Relaxed structures from a DFT study of Si on Rh's site at the 1/2⟨110⟩ edge dislocation in Rh (Fm-3m)

They can include metastable forms and reference structures, such as a clean host or a free molecule. Learned potentials proposed many of the starting structures, and made any amorphous part.

The defect in the dipole's cell (Rh743Si), relaxed in PBEsol with the first 504 atoms held:
744
Lattice="41.6992 0 0 0.0692 26.1953 2.3156 0 0 9.2623" pbc="T T T"
Rh 16.78 1.034 0.742
Rh 36.153 1.019 0.745
Rh 14 1.176 0.719
Rh 38.925 1.153 0.724
Rh 0.006 1.285 0.7
Rh 11.214 1.309 0.691
Rh 2.791 1.379 0.671
Rh 5.601 1.407 0.656
Rh 8.422 1.389 0.664
Rh 22.491 7.32 0.716
Rh 25.157 7.276 0.715
Rh 27.825 7.275 0.715
Rh 30.493 7.317 0.715
Rh 19.832 7.403 0.717
Rh 33.156 7.396 0.716
Rh 17.188 7.516 0.725
Rh 35.806 7.503 0.72
Rh 38.43 7.634 0.739
Rh 22.314 0.795 0.788
Rh 19.55 0.901 0.766
Rh 14.578 7.658 0.751
Rh 12.017 7.824 0.811
Rh 41.007 7.792 0.788
Rh 1.848 7.905 0.868
Rh 4.384 7.889 0.949
Rh 9.481 7.899 0.9
Rh 6.939 7.875 0.963
Rh 7.033 3.547 1.344
Rh 12.718 3.399 1.441
Rh 1.308 3.503 1.411
Rh 9.903 3.521 1.391
Rh 4.162 3.551 1.354
Rh 23.738 2.932 1.529
Rh 26.478 2.904 1.532
Rh 29.216 2.93 1.529
Rh 20.998 3.008 1.517
Rh 31.953 3.004 1.519
Rh 18.252 3.119 1.499
Rh 34.696 3.109 1.502
Rh 37.447 3.234 1.481
Rh 15.493 3.253 1.474
Rh 40.213 3.371 1.452
Rh 21.224 9.548 1.485
Rh 23.859 9.484 1.477
Rh 18.597 9.649 1.496
Rh 15.987 9.783 1.515
Rh 37.022 9.764 1.509
Rh 13.395 9.936 1.548
Rh 39.62 9.91 1.537
Rh 18.775 16.253 1.508
Rh 16.181 16.405 1.539
Rh 0.509 10.043 1.577
Rh 3.093 10.103 1.615
Rh 5.663 10.103 1.632
Rh 8.229 10.099 1.623
Rh 10.809 10.058 1.59
Rh 13.569 16.535 1.557
Rh 0.388 16.619 1.567
Rh 10.941 16.633 1.568
Rh 3.026 16.684 1.574
Rh 5.665 16.708 1.577
Rh 8.304 16.691 1.575
Rh 5.607 5.671 1.94
Rh 2.731 5.662 2.002
Rh 8.459 5.662 1.965
Rh 11.401 5.601 2.108
Rh 16.992 5.339 2.244
Rh 35.967 5.327 2.25
Rh 14.24 5.472 2.208
Rh 38.702 5.452 2.223
Rh 41.498 5.583 2.156
Rh 7.062 25.436 2.25
Rh 22.426 5.138 2.272
Rh 25.132 5.09 2.277
Rh 27.836 5.09 2.277
Rh 30.541 5.136 2.273
Rh 19.714 5.225 2.262
Rh 33.25 5.219 2.264
Rh 19.958 11.789 2.258
Rh 17.351 11.916 2.278
Rh 14.754 12.065 2.305
Rh 12.157 12.201 2.336
Rh 40.862 12.181 2.328
Rh 17.592 18.531 2.305
Rh 14.976 18.669 2.328
Rh 1.667 18.846 2.336
Rh 12.33 18.779 2.334
Rh 4.334 18.893 2.336
Rh 7.002 18.897 2.336
Rh 9.669 18.858 2.336
Rh 18.145 25.012 2.33
Rh 15.367 25.154 2.306
Rh 12.598 25.284 2.283
Rh 40.458 25.262 2.287
Rh 1.52 25.368 2.266
Rh 4.286 25.429 2.251
Rh 9.834 25.385 2.261
Rh 1.765 12.274 2.36
Rh 4.365 12.309 2.383
Rh 6.959 12.308 2.386
Rh 9.555 12.281 2.368
Rh 20.931 24.876 2.357
Rh 15.391 1.105 3.046
Rh 37.538 1.086 3.05
Rh 12.607 1.247 3.021
Rh 40.314 1.221 3.028
Rh 1.398 1.339 3
Rh 4.191 1.401 2.976
Rh 7.014 1.404 2.972
Rh 9.82 1.358 2.991
Rh 23.824 7.293 3.031
Rh 26.491 7.27 3.03
Rh 29.16 7.291 3.031
Rh 21.16 7.357 3.032
Rh 31.826 7.352 3.031
Rh 34.484 7.447 3.033
Rh 18.507 7.456 3.035
Rh 15.878 7.583 3.05
Rh 37.122 7.566 3.042
Rh 20.932 0.843 3.093
Rh 23.698 0.76 3.112
Rh 18.166 0.966 3.069
Rh 13.291 7.742 3.093
Rh 39.725 7.71 3.074
Rh 0.58 7.864 3.14
Rh 18.713 14.05 3.051
Rh 16.117 14.2 3.079
Rh 13.514 14.338 3.102
Rh 0.423 14.427 3.116
Rh 10.9 14.44 3.12
Rh 3.044 14.491 3.131
Rh 5.663 14.512 3.139
Rh 8.281 14.496 3.134
Rh 16.527 20.783 3.133
Rh 13.798 20.905 3.111
Rh 0.26 20.987 3.099
Rh 11.084 21.003 3.098
Rh 2.967 21.057 3.092
Rh 5.671 21.086 3.089
Rh 8.376 21.067 3.091
Rh 3.115 7.908 3.229
Rh 10.748 7.88 3.169
Rh 19.302 20.645 3.183
Rh 5.66 7.875 3.282
Rh 8.213 7.888 3.255
Rh 2.727 3.541 3.696
Rh 5.598 3.55 3.658
Rh 8.47 3.543 3.677
Rh 11.318 3.47 3.736
Rh 25.108 2.911 3.847
Rh 27.847 2.91 3.847
Rh 22.369 2.965 3.84
Rh 30.584 2.962 3.841
Rh 19.627 3.06 3.824
Rh 33.324 3.054 3.827
Rh 16.875 3.184 3.803
Rh 36.07 3.17 3.808
Rh 14.108 3.325 3.774
Rh 38.828 3.302 3.783
Rh 41.604 3.441 3.75
Rh 22.541 9.511 3.796
Rh 19.909 9.594 3.805
Rh 17.29 9.713 3.82
Rh 38.323 9.835 3.837
Rh 14.689 9.859 3.846
Rh 17.48 16.331 3.841
Rh 1.567 23.199 3.843
Rh 9.782 23.215 3.841
Rh 4.304 23.256 3.836
Rh 7.043 23.263 3.835
Rh 12.102 10.006 3.884
Rh 40.914 9.983 3.872
Rh 1.802 10.084 3.913
Rh 4.38 10.106 3.942
Rh 6.945 10.101 3.946
Rh 9.517 10.087 3.924
Rh 14.877 16.474 3.865
Rh 12.256 16.589 3.879
Rh 1.706 16.656 3.886
Rh 4.346 16.701 3.892
Rh 6.985 16.704 3.892
Rh 9.623 16.667 3.887
Rh 18.038 22.864 3.904
Rh 15.274 23.003 3.876
Rh 12.524 23.124 3.856
Rh 40.526 23.104 3.858
Rh 9.921 5.642 4.338
Rh 4.181 5.672 4.271
Rh 7.027 5.668 4.258
Rh 1.252 5.631 4.398
Rh 15.623 5.404 4.545
Rh 12.839 5.542 4.488
Rh 40.089 5.519 4.515
Rh 23.779 5.109 4.591
Rh 26.484 5.084 4.593
Rh 29.188 5.107 4.591
Rh 21.071 5.178 4.583
Rh 31.895 5.173 4.585
Rh 18.355 5.279 4.57
Rh 34.607 5.27 4.573
Rh 37.33 5.388 4.554
Rh 21.266 11.741 4.565
Rh 18.653 11.848 4.583
Rh 16.052 11.989 4.606
Rh 13.456 12.138 4.636
Rh 39.562 12.115 4.629
Rh 18.882 18.449 4.597
Rh 16.289 18.604 4.635
Rh 13.655 18.728 4.648
Rh 16.755 25.083 4.633
Rh 13.981 25.221 4.61
Rh 39.076 25.2 4.614
Rh 0.14 25.319 4.592
Rh 11.216 25.34 4.587
Rh 2.901 25.405 4.573
Rh 5.673 25.44 4.565
Rh 8.449 25.417 4.569
Rh 0.464 12.235 4.659
Rh 10.856 12.248 4.668
Rh 3.066 12.298 4.689
Rh 5.662 12.311 4.703
Rh 8.256 12.3 4.695
Rh 0.334 18.808 4.651
Rh 11.001 18.823 4.651
Rh 3 18.874 4.652
Rh 5.669 18.9 4.652
Rh 8.336 18.883 4.652
Rh 19.538 24.941 4.658
Rh 0.006 1.285 5.331
Rh 11.214 1.309 5.322
Rh 2.791 1.379 5.302
Rh 5.601 1.407 5.287
Rh 8.422 1.389 5.295
Rh 22.491 7.32 5.347
Rh 25.157 7.276 5.346
Rh 27.825 7.275 5.346
Rh 30.493 7.317 5.347
Rh 19.832 7.403 5.348
Rh 33.156 7.396 5.347
Rh 20.012 13.984 5.35
Rh 22.314 0.795 5.419
Rh 19.55 0.901 5.397
Rh 16.78 1.034 5.373
Rh 36.153 1.019 5.376
Rh 14 1.176 5.35
Rh 38.925 1.153 5.355
Rh 17.188 7.516 5.356
Rh 35.806 7.503 5.351
Rh 38.43 7.634 5.37
Rh 14.578 7.658 5.382
Rh 12.017 7.824 5.443
Rh 41.007 7.792 5.419
Rh 17.415 14.124 5.381
Rh 14.817 14.272 5.407
Rh 12.208 14.394 5.427
Rh 40.813 14.378 5.423
Rh 1.733 14.465 5.44
Rh 9.59 14.474 5.443
Rh 15.16 20.847 5.436
Rh 1.614 21.026 5.41
Rh 9.729 21.04 5.409
Rh 12.44 20.958 5.419
Rh 4.32 21.077 5.406
Rh 7.023 21.083 5.405
Rh 1.848 7.905 5.5
Rh 9.481 7.899 5.531
Rh 4.354 14.506 5.452
Rh 6.972 14.509 5.454
Rh 17.906 20.715 5.468
Rh 4.384 7.889 5.58
Rh 6.939 7.875 5.594
Rh 1.308 3.503 6.042
Rh 7.033 3.547 5.975
Rh 9.903 3.521 6.022
Rh 4.162 3.551 5.985
Rh 20.998 3.008 6.148
Rh 18.252 3.119 6.13
Rh 34.696 3.109 6.133
Rh 37.447 3.234 6.112
Rh 15.493 3.252 6.105
Rh 12.718 3.399 6.072
Rh 40.213 3.371 6.083
Rh 21.224 9.548 6.116
Rh 23.859 9.484 6.108
Rh 18.597 9.649 6.127
Rh 15.987 9.783 6.147
Rh 37.022 9.764 6.14
Rh 18.775 16.253 6.139
Rh 5.673 23.266 6.15
Rh 23.738 2.932 6.16
Rh 26.478 2.904 6.163
Rh 29.216 2.93 6.161
Rh 31.953 3.004 6.15
Rh 13.395 9.936 6.179
Rh 39.62 9.91 6.169
Rh 0.509 10.043 6.208
Rh 3.093 10.103 6.246
Rh 10.809 10.058 6.221
Rh 16.181 16.405 6.17
Rh 13.569 16.535 6.188
Rh 0.388 16.619 6.198
Rh 10.941 16.633 6.199
Rh 3.026 16.684 6.205
Rh 5.665 16.708 6.208
Rh 8.304 16.691 6.206
Rh 19.427 22.79 6.237
Rh 16.654 22.935 6.205
Rh 13.897 23.066 6.181
Rh 0.198 23.155 6.166
Rh 2.935 23.233 6.154
Rh 8.413 23.245 6.153
Rh 11.152 23.174 6.163
Rh 5.663 10.103 6.263
Rh 8.229 10.099 6.254
Rh 2.731 5.662 6.633
Rh 5.607 5.671 6.571
Rh 8.459 5.662 6.597
Rh 11.401 5.601 6.739
Rh 14.24 5.472 6.839
Rh 41.498 5.583 6.787
Rh 22.426 5.138 6.903
Rh 25.132 5.09 6.908
Rh 27.836 5.09 6.908
Rh 30.541 5.136 6.904
Rh 19.714 5.225 6.893
Rh 33.25 5.219 6.895
Rh 16.992 5.339 6.875
Rh 35.967 5.327 6.881
Rh 38.702 5.452 6.854
Rh 19.958 11.789 6.889
Rh 17.351 11.916 6.909
Rh 14.754 12.065 6.936
Rh 17.592 18.531 6.936
Rh 15.367 25.154 6.937
Rh 12.598 25.284 6.914
Rh 40.458 25.262 6.919
Rh 1.52 25.368 6.897
Rh 4.286 25.429 6.883
Rh 7.062 25.436 6.881
Rh 9.834 25.385 6.892
Rh 12.157 12.201 6.967
Rh 40.862 12.181 6.959
Rh 1.765 12.274 6.991
Rh 4.365 12.309 7.014
Rh 6.959 12.308 7.017
Rh 9.555 12.281 6.999
Rh 14.976 18.669 6.959
Rh 1.667 18.846 6.967
Rh 12.33 18.779 6.965
Rh 4.334 18.893 6.967
Rh 7.002 18.897 6.967
Rh 9.669 18.858 6.967
Rh 20.931 24.876 6.988
Rh 18.145 25.012 6.961
Rh 1.398 1.339 7.631
Rh 4.191 1.401 7.607
Rh 7.014 1.404 7.603
Rh 9.82 1.358 7.622
Rh 20.932 0.843 7.724
Rh 23.698 0.76 7.743
Rh 18.166 0.966 7.7
Rh 15.391 1.105 7.677
Rh 37.538 1.086 7.681
Rh 12.607 1.247 7.652
Rh 40.314 1.221 7.659
Rh 23.824 7.293 7.662
Rh 26.491 7.27 7.661
Rh 29.16 7.291 7.662
Rh 21.16 7.357 7.663
Rh 31.826 7.352 7.662
Rh 34.484 7.447 7.663
Rh 18.507 7.456 7.666
Rh 15.878 7.583 7.681
Rh 37.122 7.566 7.673
Rh 13.291 7.742 7.723
Rh 39.725 7.71 7.705
Rh 18.713 14.05 7.682
Rh 16.117 14.2 7.711
Rh 13.514 14.338 7.733
Rh 0.423 14.427 7.747
Rh 13.798 20.905 7.742
Rh 0.26 20.987 7.73
Rh 11.084 21.003 7.729
Rh 2.967 21.057 7.723
Rh 5.671 21.086 7.721
Rh 8.376 21.067 7.722
Rh 0.58 7.864 7.771
Rh 10.748 7.88 7.8
Rh 10.9 14.44 7.751
Rh 3.044 14.491 7.762
Rh 5.663 14.512 7.77
Rh 8.281 14.496 7.765
Rh 19.302 20.645 7.814
Rh 16.527 20.783 7.764
Rh 3.115 7.909 7.86
Rh 5.66 7.875 7.913
Rh 8.213 7.888 7.885
Rh 2.727 3.541 8.327
Rh 5.598 3.55 8.288
Rh 8.47 3.543 8.308
Rh 16.874 3.183 8.434
Rh 36.07 3.17 8.439
Rh 14.108 3.325 8.405
Rh 38.828 3.302 8.414
Rh 41.604 3.441 8.381
Rh 11.318 3.469 8.366
Rh 22.541 9.511 8.427
Rh 19.909 9.594 8.436
Rh 25.108 2.911 8.478
Rh 27.847 2.91 8.478
Rh 22.369 2.965 8.471
Rh 30.584 2.962 8.472
Rh 19.627 3.06 8.455
Rh 33.324 3.054 8.457
Rh 17.29 9.713 8.451
Rh 38.323 9.835 8.468
Rh 14.689 9.859 8.477
Rh 12.102 10.006 8.515
Rh 40.914 9.983 8.503
Rh 1.802 10.084 8.544
Rh 17.48 16.331 8.471
Rh 14.877 16.474 8.496
Rh 12.256 16.589 8.51
Rh 1.706 16.656 8.517
Rh 4.346 16.701 8.523
Rh 6.985 16.704 8.523
Rh 9.623 16.667 8.518
Rh 18.038 22.864 8.535
Rh 15.274 23.003 8.507
Rh 12.524 23.124 8.487
Rh 40.526 23.104 8.489
Rh 1.567 23.199 8.474
Rh 9.782 23.215 8.472
Rh 4.304 23.256 8.467
Rh 7.043 23.263 8.466
Rh 4.38 10.106 8.573
Rh 6.945 10.101 8.577
Rh 9.517 10.087 8.555
Rh 4.181 5.672 8.902
Rh 7.027 5.668 8.889
Rh 1.251 5.631 9.029
Rh 9.921 5.642 8.969
Rh 12.839 5.542 9.119
Rh 40.089 5.519 9.145
Rh 23.779 5.109 9.221
Rh 26.484 5.084 9.224
Rh 29.188 5.107 9.222
Rh 21.071 5.178 9.214
Rh 31.895 5.173 9.216
Rh 18.355 5.279 9.201
Rh 34.607 5.27 9.204
Rh 15.623 5.404 9.176
Rh 37.33 5.388 9.185
Rh 21.266 11.741 9.196
Rh 18.653 11.848 9.214
Rh 16.052 11.989 9.237
Rh 18.882 18.449 9.228
Rh 13.981 25.221 9.241
Rh 39.076 25.2 9.245
Rh 0.14 25.319 9.223
Rh 11.216 25.34 9.218
Rh 2.901 25.405 9.204
Rh 5.673 25.44 9.196
Rh 8.449 25.417 9.2
Rh 13.456 12.138 9.266
Rh 39.562 12.115 9.259
Rh 0.464 12.235 9.29
Rh 10.856 12.248 9.299
Rh 3.066 12.298 9.32
Rh 5.662 12.311 9.334
Rh 8.256 12.3 9.326
Rh 16.289 18.604 9.266
Rh 13.655 18.728 9.279
Rh 0.334 18.808 9.282
Rh 11.001 18.823 9.282
Rh 3 18.874 9.282
Rh 5.669 18.9 9.283
Rh 8.336 18.883 9.282
Rh 19.538 24.941 9.289
Rh 16.755 25.083 9.264
Rh 20.012 13.984 9.981
Rh 17.415 14.124 10.012
Rh 14.817 14.272 10.038
Rh 1.614 21.026 10.041
Rh 9.729 21.04 10.04
Rh 12.44 20.958 10.05
Rh 4.32 21.078 10.036
Rh 7.023 21.083 10.036
Rh 12.208 14.394 10.057
Rh 40.813 14.378 10.054
Rh 1.733 14.465 10.071
Rh 4.354 14.506 10.083
Rh 6.972 14.509 10.085
Rh 9.59 14.474 10.074
Rh 17.906 20.715 10.099
Rh 15.16 20.847 10.066
Rh 16.654 22.935 10.836
Rh 13.897 23.066 10.812
Rh 0.198 23.155 10.796
Rh 2.935 23.233 10.785
Rh 8.413 23.245 10.784
Rh 11.152 23.174 10.794
Rh 5.673 23.266 10.781
Rh 19.427 22.79 10.867
Rh 25.086 0.737 0.798
Rh 27.864 0.734 0.797
Rh 30.628 0.788 0.786
Rh 33.385 0.891 0.764
Rh 23.95 16.075 1.426
Rh 29.098 16.088 1.438
Rh 26.498 9.463 1.474
Rh 29.138 9.481 1.477
Rh 31.776 9.538 1.485
Rh 34.408 9.637 1.494
Rh 21.366 16.126 1.464
Rh 31.656 16.1 1.49
Rh 34.235 16.255 1.527
Rh 36.837 16.391 1.551
Rh 39.454 16.519 1.563
Rh 25.254 18.297 2.074
Rh 27.864 18.317 2.07
Si 30.314 18.256 2.14
Rh 22.577 11.706 2.241
Rh 25.196 11.667 2.229
Rh 27.814 11.661 2.23
Rh 30.434 11.699 2.244
Rh 22.712 18.274 2.154
Rh 20.167 18.367 2.246
Rh 33.054 11.774 2.263
Rh 35.664 11.899 2.28
Rh 38.264 12.043 2.301
Rh 32.747 18.382 2.302
Rh 35.409 18.522 2.329
Rh 38.037 18.652 2.339
Rh 40.695 18.763 2.338
Rh 34.92 25.001 2.33
Rh 37.693 25.135 2.309
Rh 23.721 24.787 2.38
Rh 26.541 24.762 2.389
Rh 29.356 24.774 2.378
Rh 32.134 24.861 2.351
Rh 21.314 13.934 3.017
Rh 23.917 13.878 2.988
Rh 26.513 13.866 2.977
Rh 29.106 13.87 2.993
Rh 31.706 13.917 3.027
Rh 26.477 0.726 3.114
Rh 29.248 0.753 3.109
Rh 32.007 0.836 3.091
Rh 34.765 0.95 3.069
Rh 34.306 14.037 3.056
Rh 36.903 14.184 3.083
Rh 39.507 14.32 3.101
Rh 36.518 20.767 3.134
Rh 39.244 20.886 3.113
Rh 33.772 20.631 3.176
Rh 30.882 20.402 3.267
Rh 22.195 20.537 3.311
Rh 25.104 20.502 3.408
Rh 27.923 20.519 3.41
Rh 25.24 16.077 3.729
Rh 27.81 16.071 3.739
Rh 25.179 9.469 3.79
Rh 27.818 9.465 3.79
Rh 30.458 9.504 3.796
Rh 33.094 9.583 3.804
Rh 35.718 9.697 3.816
Rh 22.66 16.089 3.758
Rh 30.38 16.083 3.771
Rh 20.072 16.181 3.801
Rh 32.96 16.157 3.821
Rh 35.543 16.321 3.852
Rh 38.147 16.457 3.874
Rh 40.77 16.573 3.881
Rh 20.824 22.719 3.938
Rh 32.229 22.69 3.93
Rh 35.019 22.851 3.904
Rh 37.779 22.985 3.879
Rh 23.66 22.631 3.99
Rh 26.52 22.627 4.018
Rh 29.428 22.599 3.975
Rh 23.976 18.277 4.425
Rh 26.543 18.302 4.378
Rh 29.123 18.307 4.35
Rh 23.886 11.68 4.549
Rh 26.504 11.659 4.542
Rh 21.435 18.301 4.519
Rh 29.122 11.671 4.55
Rh 31.745 11.725 4.569
Rh 34.361 11.833 4.586
Rh 36.964 11.971 4.606
Rh 31.63 18.235 4.616
Rh 34.144 18.444 4.624
Rh 36.307 25.068 4.634
Rh 36.739 18.588 4.655
Rh 39.376 18.711 4.655
Rh 22.324 24.824 4.685
Rh 25.123 24.771 4.704
Rh 27.952 24.758 4.7
Rh 30.744 24.809 4.68
Rh 33.522 24.923 4.651
Rh 22.615 13.897 5.316
Rh 25.213 13.865 5.294
Rh 27.807 13.861 5.297
Rh 30.405 13.876 5.33
Rh 25.086 0.737 5.43
Rh 27.862 0.735 5.429
Rh 30.628 0.788 5.418
Rh 33.387 0.892 5.396
Rh 33.007 13.966 5.36
Rh 35.605 14.111 5.388
Rh 38.204 14.254 5.409
Rh 37.887 20.829 5.439
Rh 40.603 20.94 5.421
Rh 20.726 20.582 5.549
Rh 32.34 20.562 5.53
Rh 35.15 20.7 5.467
Rh 23.664 20.511 5.693
Rh 26.52 20.503 5.726
Rh 29.399 20.496 5.695
Rh 26.516 16.069 6.044
Rh 26.498 9.462 6.105
Rh 29.138 9.48 6.108
Rh 31.777 9.538 6.116
Rh 34.408 9.637 6.125
Rh 21.364 16.123 6.095
Rh 23.947 16.073 6.056
Rh 29.082 16.068 6.063
Rh 31.664 16.094 6.126
Rh 34.248 16.243 6.157
Rh 36.841 16.391 6.183
Rh 39.456 16.518 6.194
Rh 33.633 22.778 6.23
Rh 36.401 22.92 6.205
Rh 39.154 23.047 6.183
Rh 25.094 22.625 6.327
Rh 27.974 22.613 6.318
Rh 30.835 22.645 6.268
Rh 22.233 22.66 6.279
Rh 25.239 18.294 6.701
Rh 27.795 18.294 6.69
Rh 30.33 18.247 6.811
Rh 22.699 18.271 6.786
Rh 22.576 11.705 6.872
Rh 25.194 11.663 6.859
Rh 27.811 11.66 6.86
Rh 30.433 11.696 6.873
Rh 33.054 11.774 6.893
Rh 35.662 11.902 6.912
Rh 38.262 12.045 6.933
Rh 20.161 18.365 6.877
Rh 32.861 18.361 6.919
Rh 37.693 25.136 6.94
Rh 35.432 18.52 6.964
Rh 38.053 18.653 6.97
Rh 40.703 18.763 6.97
Rh 23.72 24.788 7.012
Rh 26.541 24.76 7.02
Rh 29.353 24.775 7.011
Rh 32.137 24.867 6.981
Rh 34.918 24.999 6.96
Rh 21.313 13.933 7.648
Rh 23.914 13.875 7.619
Rh 26.507 13.858 7.607
Rh 29.102 13.863 7.626
Rh 26.475 0.729 7.746
Rh 29.247 0.754 7.74
Rh 32.007 0.836 7.723
Rh 34.769 0.954 7.702
Rh 31.707 13.915 7.665
Rh 34.305 14.042 7.691
Rh 36.902 14.186 7.715
Rh 39.507 14.32 7.732
Rh 39.246 20.887 7.746
Rh 33.765 20.635 7.808
Rh 36.524 20.768 7.766
Rh 22.199 20.537 7.945
Rh 30.892 20.524 7.916
Rh 25.109 20.502 8.038
Rh 27.951 20.495 8.031
Rh 25.18 9.472 8.422
Rh 27.817 9.466 8.421
Rh 30.458 9.505 8.427
Rh 33.094 9.583 8.436
Rh 35.717 9.701 8.448
Rh 22.656 16.088 8.389
Rh 25.23 16.07 8.364
Rh 27.789 16.051 8.368
Rh 30.366 16.066 8.4
Rh 20.07 16.18 8.433
Rh 32.948 16.175 8.461
Rh 35.534 16.323 8.492
Rh 38.143 16.458 8.506
Rh 40.768 16.574 8.513
Rh 35.019 22.852 8.534
Rh 37.779 22.986 8.51
Rh 23.662 22.631 8.623
Rh 26.536 22.621 8.647
Rh 29.411 22.611 8.616
Rh 20.824 22.718 8.569
Rh 32.237 22.71 8.567
Rh 29.038 18.238 9.018
Rh 26.515 18.298 9.005
Rh 23.965 18.278 9.054
Rh 23.886 11.682 9.181
Rh 26.505 11.663 9.175
Rh 29.123 11.671 9.182
Rh 31.743 11.724 9.201
Rh 34.357 11.84 9.219
Rh 36.963 11.973 9.238
Rh 21.43 18.302 9.15
Rh 31.534 18.294 9.224
Rh 34.105 18.449 9.264
Rh 36.727 18.589 9.281
Rh 39.37 18.711 9.286
Rh 22.324 24.824 9.316
Rh 25.127 24.769 9.334
Rh 27.953 24.762 9.332
Rh 30.747 24.81 9.314
Rh 33.528 24.932 9.287
Rh 36.307 25.068 9.266
Rh 22.615 13.898 9.947
Rh 25.214 13.869 9.928
Rh 27.804 13.855 9.93
Rh 30.403 13.889 9.959
Rh 33.009 13.964 9.989
Rh 35.604 14.114 10.02
Rh 38.204 14.255 10.04
Rh 32.372 20.575 10.148
Rh 35.149 20.699 10.098
Rh 37.885 20.829 10.07
Rh 40.604 20.939 10.053
Rh 20.725 20.583 10.179
Rh 23.671 20.512 10.326
Rh 29.393 20.453 10.318
Rh 26.532 20.502 10.354
Rh 26.525 16.082 10.678
Rh 36.399 22.921 10.837
Rh 39.154 23.047 10.815
Rh 30.824 22.625 10.906
Rh 22.233 22.66 10.909
Rh 33.631 22.783 10.869
Rh 25.1 22.624 10.956
Rh 27.978 22.616 10.958
